Relaxed structures: I4/m Hf5Te4(110) on P4/nmm CaHI(001)

5 cells of Hf5Te4(110) on 8 of CaHI(001), with [1-13] along [120]; the film is strained by −4.8% and −4.9% in the plane and +4.0% along its normal. The learned potential PET-MAD placed the film on the substrate, for up to three pairs of terminations. DFT then relaxed up to 6 Å on each side of the interface, with the rest of the substrate held and the rest of the film rigid, and the same atoms of each slab alone.

The interface (48 Ca, 48 H, 50 Hf, 48 I and 40 Te atoms), relaxed in r2SCAN+rVV10:
234
Lattice="4.0116 8.0232 0 -12.0348 8.0232 0 0 0 53.76" pbc="T T F"
I -6.014 4.011 7.199
I -2.003 4.011 7.199
I -10.026 8.022 7.199
I -6.014 8.022 7.199
I -2.003 8.022 7.199
I 2.009 8.022 7.199
I -10.026 12.034 7.199
I -6.014 12.034 7.199
Ca 0.002 2.004 8.791
Ca -8.021 6.016 8.791
Ca -4.01 6.016 8.791
Ca 0.002 6.016 8.791
Ca -8.021 10.027 8.791
Ca -4.01 10.027 8.791
Ca 0.002 10.027 8.791
Ca -8.021 14.039 8.791
H -2.008 2.005 10.004
H -4.01 4.011 10.004
H 0.002 4.011 10.004
H -6.019 6.017 10.004
H -2.008 6.017 10.004
H 2.004 6.017 10.004
H -12.033 8.023 10.004
H -8.021 8.023 10.004
H -4.01 8.023 10.004
H 0.002 8.023 10.004
H -10.031 10.028 10.004
H -6.019 10.028 10.004
H -2.008 10.028 10.004
H -8.021 12.035 10.004
H -4.01 12.035 10.004
H -6.019 14.04 10.004
Ca -6.017 4.012 11.216
Ca -2.006 4.012 11.216
Ca 2.006 4.012 11.216
Ca -10.029 8.023 11.216
Ca -6.017 8.023 11.216
Ca -2.006 8.023 11.216
Ca 2.006 8.023 11.216
Ca -6.017 12.035 11.216
I 0 2.006 12.788
I -8.023 6.017 12.788
I -4.012 6.017 12.788
I 0 6.017 12.788
I -8.023 10.029 12.788
I -4.012 10.029 12.788
I 0 10.029 12.788
I -8.023 14.04 12.788
I -6.017 4.012 15.973
I -2.006 4.012 15.973
I 2.006 4.012 15.973
I -10.029 8.023 15.973
I -6.017 8.023 15.973
I -2.006 8.023 15.973
I 2.006 8.023 15.973
I -6.017 12.035 15.973
Ca 0 2.006 17.545
Ca -8.023 6.017 17.545
Ca -4.012 6.017 17.545
Ca 0 6.017 17.545
Ca -8.023 10.029 17.545
Ca -4.012 10.029 17.545
Ca 0 10.029 17.545
Ca -8.023 14.04 17.545
H 0 0 18.759
H -2.006 2.006 18.759
H -4.012 4.012 18.759
H 0 4.012 18.759
H -6.017 6.017 18.759
H -2.006 6.017 18.759
H 2.006 6.017 18.759
H -8.023 8.023 18.759
H -4.012 8.023 18.759
H 0 8.023 18.759
H -10.029 10.029 18.759
H -6.017 10.029 18.759
H -2.006 10.029 18.759
H -8.023 12.035 18.759
H -4.012 12.035 18.759
H -6.017 14.04 18.759
Ca -6.017 4.012 19.974
Ca -2.006 4.012 19.974
Ca 2.006 4.012 19.974
Ca -10.029 8.023 19.974
Ca -6.017 8.023 19.974
Ca -2.006 8.023 19.974
Ca 2.006 8.023 19.974
Ca -6.017 12.035 19.974
I 0 2.006 21.546
I -8.023 6.017 21.546
I -4.012 6.017 21.546
I 0 6.017 21.546
I -8.023 10.029 21.546
I -4.012 10.029 21.546
I 0 10.029 21.546
I -8.023 14.04 21.546
I -6.017 4.012 24.731
I -2.006 4.012 24.731
I 2.006 4.012 24.731
I -10.029 8.023 24.731
I -6.017 8.023 24.731
I -2.006 8.023 24.731
I 2.006 8.023 24.731
I -6.017 12.035 24.731
Ca 0.002 6.009 26.24
Ca -0.006 2.009 26.272
Ca -8.013 6.029 26.26
Ca -4.011 6 26.337
Ca -8.021 10.041 26.268
Ca -4.019 10.031 26.293
Ca -0.007 10.014 26.27
Ca -8.013 14.047 26.317
H 0.001 0.029 27.449
H -2.032 1.996 27.485
H -4.017 3.952 27.498
H -0.008 4.022 27.476
H -6.048 6.016 27.514
H -1.954 5.995 27.492
H 1.979 6.019 27.467
H -8.008 8.043 27.51
H -4.021 8.033 27.489
H -0.007 7.986 27.489
H -10.03 10.044 27.459
H -6.032 10.04 27.516
H -2.016 10.021 27.491
H -8.01 12.028 27.475
H -4.01 12.065 27.523
H -5.952 14.05 27.491
Ca -10.026 8.064 28.649
Ca -1.976 3.972 28.687
Ca 1.986 4.023 28.651
Ca -6.022 8.039 28.709
Ca -2.002 8.001 28.662
Ca 2.001 8.013 28.657
Ca -2.017 12.014 28.695
Ca -6.011 12.053 28.696
I -3.948 5.954 30.102
I -7.975 14.102 30.077
I -0.031 2.001 30.224
I -0.072 9.889 30.277
I -4.036 10.041 30.278
I -8.142 10.124 30.275
I 0.105 5.942 30.401
I -7.97 6.139 30.433
Te 2.496 8.265 33.432
Te -3.044 3.535 33.466
Te -4.713 6.692 33.546
Te -6.309 9.833 33.549
Te -7.929 13.057 33.544
Hf 1.376 5.712 33.678
Hf -7.432 7.252 33.732
Hf -0.212 9.021 33.74
Hf -9.023 10.495 33.696
Hf -5.788 4.103 33.853
Te 0.37 3.181 34.239
Te -10.083 7.98 34.229
Te -1.242 6.438 34.254
Te -2.86 9.595 34.288
Te -4.468 12.768 34.284
Hf -1.771 2.117 35.711
Hf -8.208 14.958 35.73
Hf -3.37 5.339 35.752
Hf -4.985 8.532 35.785
Hf -6.599 11.721 35.774
Hf 0.936 7.492 36.133
Hf -9.499 12.291 36.147
Hf -6.29 5.888 36.186
Hf -7.896 9.077 36.154
Hf -0.659 10.695 36.186
Hf -0.336 4.845 36.557
Hf -9.178 6.438 36.568
Hf -1.944 8.043 36.591
Hf -10.773 9.641 36.561
Hf -3.552 11.251 36.596
Te -2.503 3.75 38.003
Te -4.111 6.96 38.033
Te 3.096 8.569 37.992
Te -5.722 10.174 38.032
Te -7.337 13.387 38.004
Te 0.944 3.475 38.791
Hf -5.117 4.452 38.781
Hf 2.104 6.056 38.781
Te -0.661 6.684 38.791
Hf -6.722 7.661 38.781
Te -9.486 8.289 38.791
Hf 0.499 9.266 38.781
Te -2.265 9.894 38.791
Hf -8.326 10.87 38.781
Te -3.87 13.103 38.791
Te -2.309 1.841 41.35
Te -3.914 5.05 41.35
Hf -6.678 5.676 41.361
Te 3.307 6.655 41.35
Hf 0.543 7.281 41.361
Te -5.519 8.259 41.35
Hf -8.282 8.886 41.361
Hf -1.061 10.49 41.361
Te -7.123 11.469 41.35
Hf -9.887 12.095 41.361
Te -0.437 4.776 42.153
Te -9.263 6.38 42.153
Te -2.042 7.985 42.153
Te -10.867 9.59 42.153
Te -3.646 11.194 42.153
Hf -2.624 3.688 43.588
Hf -4.228 6.897 43.588
Hf 2.993 8.502 43.588
Hf -5.833 10.107 43.588
Hf -7.438 13.316 43.588
Hf -5.508 4.251 43.938
Hf 1.713 5.856 43.938
Hf -7.113 7.46 43.938
Hf 0.108 9.065 43.938
Hf -8.718 10.67 43.938
Hf 0.435 3.209 44.418
Hf -1.169 6.419 44.418
Hf -9.995 8.023 44.418
Hf -2.774 9.628 44.418
Hf -4.379 12.837 44.418
Te -1.708 2.14 45.911
Te -3.312 5.35 45.911
Te -4.917 8.559 45.911
Te -6.522 11.768 45.911
Te -8.126 14.977 45.911
Hf -5.986 6.019 46.256
Hf 1.235 7.623 46.256
Hf -7.591 9.228 46.256
Hf -0.37 10.832 46.256
Hf -9.195 12.437 46.256
Te 0.148 5.073 46.667
Te -8.678 6.678 46.667
Te -1.457 8.283 46.667
Te -10.282 9.887 46.667
Te -3.061 11.492 46.667

The strained slab of I4/m Hf5Te4(110) alone (50 Hf and 40 Te atoms), relaxed in r2SCAN+rVV10:
90
Lattice="4.0116 8.0232 0 -12.0348 8.0232 0 0 0 26.88" pbc="T T F"
Te -3.096 3.465 6.786
Te -4.701 6.675 6.786
Te 2.52 8.279 6.786
Te -6.305 9.884 6.786
Te -7.91 13.093 6.786
Hf -5.803 4.118 7.176
Hf 1.417 5.723 7.176
Hf -7.408 7.328 7.176
Hf -0.187 8.932 7.176
Hf -9.013 10.537 7.176
Te 0.355 3.18 7.615
Te -1.249 6.39 7.615
Te -10.075 7.994 7.615
Te -2.854 9.599 7.615
Te -4.458 12.808 7.615
Hf -1.787 2.112 9.075
Hf -3.392 5.321 9.075
Hf -4.996 8.531 9.075
Hf -6.601 11.74 9.075
Hf -8.206 14.949 9.075
Hf -6.293 5.878 9.539
Hf 0.928 7.483 9.539
Hf -7.898 9.088 9.539
Hf -0.677 10.692 9.539
Hf -9.502 12.297 9.539
Hf -0.356 4.83 9.934
Hf -9.182 6.435 9.934
Hf -1.961 8.039 9.934
Hf -10.786 9.644 9.934
Hf -3.565 11.248 9.934
Te -2.523 3.752 11.356
Te -4.128 6.961 11.356
Te 3.093 8.566 11.356
Te -5.732 10.17 11.356
Te -7.337 13.38 11.356
Te 0.937 3.475 12.149
Hf -5.124 4.451 12.14
Hf 2.097 6.056 12.14
Te -0.668 6.684 12.149
Hf -6.729 7.66 12.14
Te -9.493 8.289 12.149
Hf 0.492 9.265 12.14
Te -2.272 9.893 12.149
Hf -8.333 10.87 12.14
Te -3.877 13.102 12.149
Te -2.317 1.84 14.709
Te -3.921 5.05 14.709
Hf -6.685 5.676 14.72
Te 3.3 6.654 14.709
Hf 0.536 7.28 14.72
Te -5.526 8.259 14.709
Hf -8.289 8.885 14.72
Hf -1.068 10.489 14.72
Te -7.13 11.468 14.709
Hf -9.894 12.094 14.72
Te -0.444 4.775 15.511
Te -9.27 6.38 15.511
Te -2.049 7.984 15.511
Te -10.874 9.589 15.511
Te -3.653 11.194 15.511
Hf -2.631 3.687 16.946
Hf -4.235 6.897 16.946
Hf 2.986 8.501 16.946
Hf -5.84 10.106 16.946
Hf -7.445 13.315 16.946
Hf -5.516 4.25 17.297
Hf 1.705 5.855 17.297
Hf -7.12 7.46 17.297
Hf 0.101 9.064 17.297
Hf -8.725 10.669 17.297
Hf 0.428 3.209 17.777
Hf -1.177 6.418 17.777
Hf -10.002 8.023 17.777
Hf -2.781 9.627 17.777
Hf -4.386 12.837 17.777
Te -1.715 2.14 19.269
Te -3.32 5.349 19.269
Te -4.924 8.558 19.269
Te -6.529 11.768 19.269
Te -8.133 14.977 19.269
Hf -5.993 6.018 19.615
Hf 1.228 7.622 19.615
Hf -7.598 9.227 19.615
Hf -0.377 10.832 19.615
Hf -9.202 12.436 19.615
Te 0.141 5.073 20.025
Te -8.685 6.677 20.025
Te -1.464 8.282 20.025
Te -10.289 9.886 20.025
Te -3.068 11.491 20.025
